Relaxed structures from a DFT study of N on O's site in amorphous InGaZnO4 of low density (5.24 g/cm³)

They can include metastable forms and reference structures, such as a clean host or a free molecule. Learned potentials proposed many of the starting structures, and made any amorphous part.

A periodic cell (Ga24In24NO95Zn24, charge -1), relaxed in HSE06:
168
Lattice="13.4297 0 0 0 13.4297 0 0 0 13.4297" pbc="T T T"
In 11.469 0.263 0.033
Zn 4.272 5.994 0.086
O 4.099 2.252 0.243
O 5.405 10.151 0.231
O 8.82 9.744 0.291
O 6.997 1.794 0.392
O 12.463 2.463 0.792
O 11.361 7.9 0.776
O 9.971 1.575 0.986
Ga 9.662 11.208 1.067
O 1.942 0.11 1.289
O 1.774 3.015 1.445
O 8.492 6.436 1.4
In 9.476 8.177 1.514
O 3.508 5.237 1.634
O 5.111 12.843 1.644
O 8.005 3.846 1.737
Ga 4.787 10.956 1.682
In 13.22 8.107 1.775
O 12.471 13.186 1.755
Ga 3.557 3.406 2.012
In 0.474 1.347 2.054
Ga 6.762 2.582 2.099
O 8.565 12.291 2.053
O 3.105 10.686 2.221
In 11.102 2.82 2.365
O 10.725 10.491 2.373
Zn 9.311 0.519 2.497
O 1.684 7.688 2.504
Zn 2.773 12.558 2.635
O 5.159 2.956 2.848
Zn 12.39 11.542 2.842
Zn 8.834 5.153 2.884
O 6.19 10.705 2.857
O 10.755 4.696 3.03
O 0.041 9.84 3.003
In 6.695 12.756 3.006
O 7.56 1.25 3.086
In 2.358 5.91 3.263
Zn 2.076 9.45 3.263
O 12.124 7.278 3.421
O 8.849 8.395 3.454
O 0.413 4.936 3.646
O 12.706 2.261 3.656
O 2.909 3.876 3.835
O 1.665 1.497 3.908
O 10.171 1.455 3.947
Zn 9.706 10.124 3.943
Ga 12.099 5.528 3.988
Ga 1.133 3.269 4.227
Ga 6.598 9.794 4.349
O 6.238 8.023 4.471
O 2.974 12.515 4.494
O 8.019 5.502 4.627
O 12.205 12.613 4.561
Ga 11.804 0.963 4.721
Ga 7.961 7.328 4.685
Zn 4.567 3.228 4.811
In 12.701 8.692 4.793
Zn 8.188 1.188 5.016
O 3.366 6.506 4.957
O 8.136 10.627 5.039
O 6.669 13.136 5.045
O 2.939 9.325 5.124
Ga 2.612 0.691 5.267
Zn 4.487 8.076 5.324
O 11.034 9.789 5.367
O 4.213 1.496 5.626
Zn 3.652 11.13 5.577
O 6.765 2.488 5.655
O 5.507 10.507 5.692
O 11.85 5.508 5.828
O 0.351 10.157 5.872
O 0.995 3.607 6.028
O 0.564 7.503 6.014
Ga 6.894 11.689 6.224
In 7.574 4.241 6.26
O 8.642 7.897 6.276
In 12.213 11.455 6.288
Ga 1.642 8.994 6.438
Ga 5.776 1.023 6.473
O 11.863 1.421 6.514
O 4.702 4.35 6.534
Ga 3.58 5.798 6.616
O 8.694 0.471 6.731
In 0.335 5.499 6.688
O 1.618 0.753 6.799
In 9.472 9.797 6.841
O 9.409 3.599 6.988
Zn 9.991 1.78 7.233
O 4.612 7.313 7.218
In 0.209 2.249 7.342
Zn 10.963 4.583 7.309
O 10.472 11.546 7.409
O 5.849 12.77 7.375
O 3.105 11.597 7.467
O 7.819 10.904 7.692
O 7.184 5.622 7.764
O 2.144 5.703 7.761
In 8.89 6.884 8.049
O 12.717 4.08 8.134
O 13.12 12.003 8.055
O 5.574 1.795 8.217
Zn 4.788 3.501 8.235
O 2.143 8.864 8.172
Ga 5.991 6.923 8.313
Ga 4.706 11.708 8.307
In 1.564 12.744 8.297
O 10.131 8.555 8.416
In 8.98 12.625 8.409
Zn 12.056 0.003 8.592
Zn 1.392 7.209 8.842
O 5.313 10.073 8.874
O 10.397 0.772 8.973
O 0.183 1.155 9.091
O 13.031 6.68 9.125
O 7.389 7.981 9.052
O 10.208 5.716 9.155
In 3.773 8.784 9.438
In 7.304 10.041 9.624
O 7.509 0.074 9.722
Ga 5.827 0.766 9.703
In 11.355 7.697 9.714
O 4.598 12.74 9.84
O 4.443 4.095 9.95
O 5.117 7.04 9.96
In 12.609 4.848 10.068
N 8.901 11.243 10.418
O 1.764 12.614 10.38
Zn 3.624 5.741 10.451
O 2.464 7.327 10.453
Zn 10.543 1.676 10.628
O 11.017 3.606 10.803
Zn 0.64 0.79 10.923
Zn 6.917 7.251 10.952
Ga 9.797 5.074 11.085
Ga 3.359 12.057 11.069
O 3.563 10.169 11.153
O 5.624 1.56 11.348
O 11.481 9.016 11.33
Ga 8.261 12.818 11.284
O 11.36 6.27 11.458
O 6.449 9.09 11.518
Zn 10.293 10.519 11.53
O 8.36 6.176 11.55
O 12.19 1.059 11.704
O 0.112 4.27 11.79
O 9.237 0.887 11.874
In 4.843 3.394 11.903
O 1.72 1.753 12.166
O 3.179 4.839 12.204
Zn 1.987 7.671 12.297
Ga 4.703 9.224 12.299
Zn 12.234 2.984 12.387
O 9.009 3.793 12.445
Ga 11.981 7.685 12.523
O 7.066 12.319 12.57
O 3.781 12.925 12.615
O 5.829 5 12.837
In 1.67 3.701 12.946
O 3.808 7.768 12.902
Zn 7.195 10.395 12.932
O 10.577 11.857 13.043
In 5.673 0.319 13.143
Ga 8.683 2.123 13.146
O 0.311 7.748 13.108
Ga 2.815 0.902 13.346
In 7.771 5.162 13.423
